Relaxed crystal structures

Sc2SiTe (R-3m), relaxed in r2SCAN:
{"group": "R-3m", "cell": {"a": 3.994, "c": 20.122}, "sites": [["Sc", "6c", 0, 0, 0.2613], ["Si", "3a", 0, 0, 0], ["Te", "3b", 0, 0, 0.5]]}

Sc2SiTe (I41/amd), relaxed in r2SCAN:
{"group": "I4_1/amd", "origin": 1, "cell": {"a": 5.698, "c": 11.44}, "sites": [["Si", "4a", 0, 0, 0], ["Te", "4b", 0, 0, 0.5], ["Sc", "8e", 0, 0, 0.2347]]}

Fe2TiSi (Fm-3m), relaxed in r2SCAN:
{"group": "Fm-3m", "cell": {"a": 5.644}, "sites": [["Fe", "8c", 0.25, 0.25, 0.25], ["Ti", "4a", 0, 0, 0], ["Si", "4b", 0.5, 0.5, 0.5]]}

Fe2TiSi (Fm-3m), relaxed in r2SCANh:
{"group": "Fm-3m", "cell": {"a": 5.625}, "sites": [["Fe", "8c", 0.25, 0.25, 0.25], ["Ti", "4a", 0, 0, 0], ["Si", "4b", 0.5, 0.5, 0.5]]}
